Relaxed structures: Fd-3m Gd2Ti2O7(110) on Fd-3m ZnAl2S4(110)

1 cell of Gd2Ti2O7(110) on 1 of ZnAl2S4(110), with [1-10] along [1-10]; the film is strained by −1.5% and −1.5% in the plane and +1.2% along its normal. The learned potential PET-MAD placed the film on the substrate, for up to three pairs of terminations. DFT then relaxed up to 6 Å on each side of the interface, with the rest of the substrate held and the rest of the film rigid, and the same atoms of each slab alone.

The interface (24 Al, 24 Gd, 84 O, 48 S, 24 Ti and 12 Zn atoms), relaxed in r2SCAN+rVV10:
216
Lattice="7.0583 0 0 0 9.9819 0 0 0 60.48" pbc="T T F"
S 7.057 0.901 7.689
S 7.054 6.536 8.171
Al 7.054 8.889 8.477
Zn 7.057 2.343 9.5
S 1.841 3.848 9.676
S 5.213 3.845 9.676
Al 1.514 6.059 9.976
Al 5.539 6.056 9.974
S 1.697 8.528 9.958
S 5.356 8.527 9.957
Zn 3.528 9.706 10.336
Al 3.527 3.751 11.3
S 3.527 6.124 11.312
S 0 1.146 11.683
S 3.529 1.405 11.721
S 7.056 6.344 11.685
Al 0 8.763 11.721
S 1.934 3.66 13.313
S 5.12 3.66 13.313
Zn 3.529 7.4 13.3
Al 1.746 1.295 13.354
Al 5.314 1.297 13.353
S 1.674 8.834 13.393
S 5.381 8.836 13.393
Zn 7.057 4.832 13.484
S 0 1.156 14.986
S 3.529 1.339 14.986
Al 3.529 3.743 15.115
Al 0 8.734 15.115
S 3.529 6.147 15.245
S 0 6.33 15.245
Zn 3.529 0 16.88
Zn 0 2.495 16.88
S 1.894 3.835 16.88
S 5.164 3.835 16.88
Al 1.765 6.239 16.88
Al 5.294 6.239 16.88
S 1.635 8.642 16.88
S 5.423 8.642 16.88
S 3.529 6.147 18.515
S 0 6.33 18.515
Al 3.529 3.743 18.645
Al 0 8.734 18.645
S 0 1.156 18.774
S 3.529 1.339 18.774
Al 1.765 1.248 20.409
Al 5.294 1.248 20.409
S 1.894 3.651 20.409
S 5.164 3.651 20.409
Zn 0 4.991 20.409
Zn 3.529 7.486 20.409
S 1.635 8.826 20.409
S 5.423 8.826 20.409
S 0 1.156 22.044
S 3.529 1.339 22.044
Al 3.529 3.743 22.174
Al 0 8.734 22.174
S 3.529 6.147 22.303
S 0 6.33 22.303
Zn 3.536 9.855 23.829
S 1.882 3.84 23.947
S 5.17 3.837 23.944
Al 1.772 6.26 23.934
Al 5.289 6.254 23.937
Zn 7.054 2.462 23.966
S 1.601 8.646 23.972
S 5.466 8.64 23.976
S 3.535 1.342 25.638
S 3.53 6.169 25.556
S 0.008 6.351 25.59
Al 3.515 3.77 25.719
S 0.011 1.185 25.937
Al 0.02 8.783 25.894
Zn 0.015 4.522 26.859
Al 5.083 1.148 27.325
Al 2.016 1.151 27.35
Zn 3.581 7.727 27.345
S 1.88 3.511 27.511
S 5.158 3.558 27.455
S 1.63 8.9 27.616
S 5.495 8.9 27.612
S 3.333 6.087 28.954
S 3.59 1.351 29.155
Al 3.653 3.711 29.427
O 5.15 4.128 30.515
O 2.452 4.107 30.712
Gd 1.096 6.069 30.86
Ti 4.432 5.805 31.076
O 5.873 6.857 31.291
O 2.947 6.863 31.664
O 0.805 8.043 32.339
Gd 5.954 3.309 32.583
O 0.66 4.804 32.635
O 4.236 2.06 32.75
O 0.685 1.765 32.751
Gd 2.454 3.273 32.76
O 4.294 4.998 32.822
O 4.329 8.91 32.754
Ti 6.039 8.124 32.894
Ti 2.59 8.155 32.974
O 5.857 6.923 34.228
O 2.223 9.532 34.242
O 6.389 9.464 34.191
Gd 4.309 0.71 34.41
Ti 0.735 0.869 34.359
O 2.695 6.964 34.352
Gd 0.721 5.525 34.716
Ti 4.266 5.61 34.667
O 2.828 4.449 34.924
O 5.689 4.426 34.926
O 6.351 1.939 34.973
O 2.156 1.986 34.95
O 4.261 2.43 36.42
Ti 2.503 3.135 36.433
Ti 6.022 3.133 36.428
O 0.734 3.977 36.414
O 4.303 6.491 36.37
O 0.733 6.922 36.407
Gd 2.456 8.291 36.4
Gd 6.074 8.275 36.427
O 4.276 9.509 36.351
O 0.734 9.903 36.429
O 2.181 1.947 37.875
O 6.354 1.945 37.873
O 2.828 4.434 37.873
O 5.71 4.434 37.872
Ti 0.74 0.696 38.213
Gd 4.268 0.695 38.213
Gd 0.739 5.683 38.21
Ti 4.268 5.685 38.209
O 2.824 6.935 38.549
O 5.71 6.936 38.549
O 2.181 9.427 38.551
O 6.358 9.425 38.551
O 0.738 1.508 40.025
O 4.268 1.921 40.025
Gd 2.504 3.192 40.026
Gd 6.032 3.19 40.025
O 0.739 4.46 40.026
O 4.269 4.875 40.025
O 0.739 7.37 40.026
Ti 2.503 8.179 40.024
Ti 6.034 8.181 40.025
O 4.268 8.99 40.023
O 2.825 6.936 41.501
O 5.71 6.938 41.502
O 2.18 9.425 41.499
O 6.357 9.425 41.501
Ti 0.739 0.694 41.836
Gd 4.268 0.692 41.837
Gd 0.739 5.686 41.84
Ti 4.269 5.687 41.84
O 2.181 1.945 42.176
O 6.353 1.944 42.176
O 2.829 4.434 42.178
O 5.71 4.436 42.179
O 4.268 2.379 43.653
Ti 2.505 3.19 43.652
Ti 6.032 3.188 43.651
O 0.739 3.999 43.651
O 4.268 6.499 43.652
O 0.739 6.912 43.652
Gd 2.503 8.181 43.652
Gd 6.034 8.183 43.653
O 4.268 9.451 43.653
O 0.74 9.866 43.652
O 2.181 1.947 45.129
O 6.354 1.945 45.128
O 2.828 4.434 45.128
O 5.71 4.434 45.126
Ti 0.74 0.696 45.467
Gd 4.268 0.695 45.467
Gd 0.739 5.683 45.464
Ti 4.268 5.685 45.463
O 2.824 6.935 45.803
O 5.71 6.936 45.803
O 2.181 9.427 45.806
O 6.358 9.425 45.805
O 4.267 1.985 47.221
O 0.741 7.424 47.237
O 4.269 8.991 47.231
O 0.737 1.567 47.285
Gd 2.56 3.34 47.282
Gd 5.979 3.335 47.278
O 0.738 4.533 47.329
O 4.269 4.911 47.264
Ti 2.505 8.106 47.252
Ti 6.043 8.105 47.252
O 2.838 6.985 48.75
O 5.696 6.983 48.746
O 2.171 9.462 48.691
O 6.365 9.462 48.694
Gd 4.27 0.561 48.85
Ti 0.741 0.66 48.904
Gd 0.74 5.655 49.317
O 2.296 1.943 49.384
O 6.237 1.943 49.384
Ti 4.27 5.814 49.376
O 2.824 4.521 49.506
O 5.713 4.522 49.506
Ti 2.416 3.068 50.815
Ti 6.119 3.068 50.815
O 4.266 9.72 50.827
O 0.741 9.93 50.774
O 0.739 3.948 50.923
O 0.738 7.075 50.899
Gd 2.497 8.278 50.881
Gd 6.038 8.28 50.884
O 4.268 6.767 50.956
O 4.269 2.917 51.261
O 2.131 1.985 52.309
O 6.408 1.986 52.307
Ti 0.742 0.485 52.494
Gd 4.269 0.955 52.541
O 2.299 9.478 52.856
O 6.238 9.482 52.853

The strained slab of Fd-3m Gd2Ti2O7(110) alone (24 Gd, 84 O and 24 Ti atoms), relaxed in r2SCAN+rVV10:
132
Lattice="7.0583 0 0 0 9.9819 0 0 0 35.84" pbc="T T F"
O 2.735 4.525 6.835
O 5.804 4.524 6.834
Gd 0.741 6.017 7.118
Ti 4.27 5.516 7.217
O 2.882 7.017 7.427
O 5.658 7.017 7.427
O 0.741 7.909 8.492
O 0.741 1.772 8.795
O 4.27 2.068 8.765
Gd 2.512 3.304 8.815
Gd 6.028 3.304 8.813
O 0.741 4.77 8.836
O 4.27 8.961 8.84
O 4.27 4.961 8.943
Ti 2.597 8.078 8.93
Ti 5.942 8.078 8.93
O 2.733 6.933 10.346
O 5.806 6.933 10.346
O 2.179 9.503 10.257
O 6.361 9.503 10.256
Gd 4.271 0.706 10.442
Ti 0.74 0.831 10.394
Ti 4.27 5.652 10.822
Gd 0.741 5.555 10.858
O 2.178 1.988 11.006
O 6.361 1.988 11.005
O 2.84 4.458 11.03
O 5.699 4.458 11.03
Gd 2.452 8.337 12.45
O 4.27 9.545 12.413
O 4.269 2.445 12.509
Ti 2.508 3.126 12.501
Ti 6.032 3.126 12.502
O 0.741 3.988 12.507
O 4.27 6.534 12.461
O 0.74 6.971 12.507
Gd 6.085 8.335 12.455
O 0.74 9.934 12.491
O 2.182 1.957 13.958
O 6.356 1.955 13.957
O 2.829 4.444 13.957
O 5.711 4.444 13.955
Ti 0.742 0.706 14.296
Gd 4.269 0.705 14.296
Gd 0.74 5.693 14.293
Ti 4.269 5.695 14.292
O 2.826 6.945 14.632
O 5.712 6.946 14.632
O 2.182 9.437 14.634
O 6.359 9.435 14.634
O 0.74 1.518 16.108
O 4.269 1.931 16.108
Gd 2.506 3.202 16.109
Gd 6.034 3.2 16.108
O 0.74 4.47 16.109
O 4.271 4.885 16.108
O 0.741 7.38 16.109
Ti 2.504 8.189 16.107
Ti 6.035 8.191 16.108
O 4.27 9 16.107
O 2.827 6.946 17.584
O 5.711 6.947 17.585
O 2.182 9.435 17.582
O 6.358 9.435 17.584
Ti 0.74 0.704 17.919
Gd 4.269 0.702 17.92
Gd 0.74 5.696 17.923
Ti 4.271 5.697 17.923
O 2.183 1.955 18.259
O 6.355 1.954 18.259
O 2.83 4.444 18.261
O 5.711 4.446 18.262
O 4.27 2.389 19.736
Ti 2.506 3.2 19.735
Ti 6.034 3.198 19.734
O 0.741 4.009 19.734
O 4.269 6.509 19.735
O 0.74 6.922 19.735
Gd 2.505 8.191 19.735
Gd 6.035 8.193 19.736
O 4.269 9.461 19.736
O 0.742 9.876 19.735
O 2.182 1.957 21.212
O 6.356 1.955 21.211
O 2.829 4.444 21.211
O 5.711 4.444 21.209
Gd 4.269 0.705 21.55
Gd 0.74 5.693 21.547
Ti 4.269 5.695 21.546
Ti 0.742 0.706 21.55
O 2.826 6.945 21.886
O 5.712 6.946 21.886
O 2.182 9.437 21.889
O 6.359 9.435 21.888
O 4.269 1.995 23.304
O 4.27 4.92 23.347
O 0.742 7.434 23.32
Ti 2.506 8.116 23.335
Ti 6.044 8.115 23.335
O 4.27 9.001 23.314
O 0.738 1.577 23.368
Gd 2.561 3.349 23.365
Gd 5.98 3.345 23.361
O 0.74 4.543 23.412
O 2.84 6.995 24.833
O 5.698 6.993 24.829
O 2.172 9.472 24.774
O 6.367 9.472 24.777
Gd 4.271 0.571 24.933
Ti 0.742 0.67 24.987
Gd 0.741 5.665 25.4
O 2.297 1.953 25.467
O 6.239 1.953 25.467
Ti 4.272 5.824 25.459
O 2.825 4.531 25.589
O 5.715 4.532 25.589
Ti 2.418 3.078 26.898
Ti 6.12 3.078 26.898
O 4.268 9.73 26.91
O 0.742 9.94 26.857
O 0.741 3.958 27.006
O 4.269 6.777 27.039
O 0.739 7.085 26.982
Gd 2.498 8.288 26.964
Gd 6.04 8.29 26.967
O 4.271 2.926 27.344
O 2.133 1.995 28.392
O 6.41 1.996 28.39
Ti 0.743 0.495 28.577
Gd 4.271 0.965 28.624
O 2.3 9.488 28.939
O 6.239 9.492 28.936
